Relaxed structures from a DFT study of WAl12 (Im-3)

They can include metastable forms and reference structures, such as a clean host or a free molecule. Learned potentials proposed many of the starting structures, and made any amorphous part.

A crystal (WAl12), relaxed in rev-vdW-DF2:
{"group": "Im-3", "cell": {"a": 7.583}, "sites": [["Al", "24g", 0, 0.1868, 0.3085], ["W", "2a", 0, 0, 0]]}
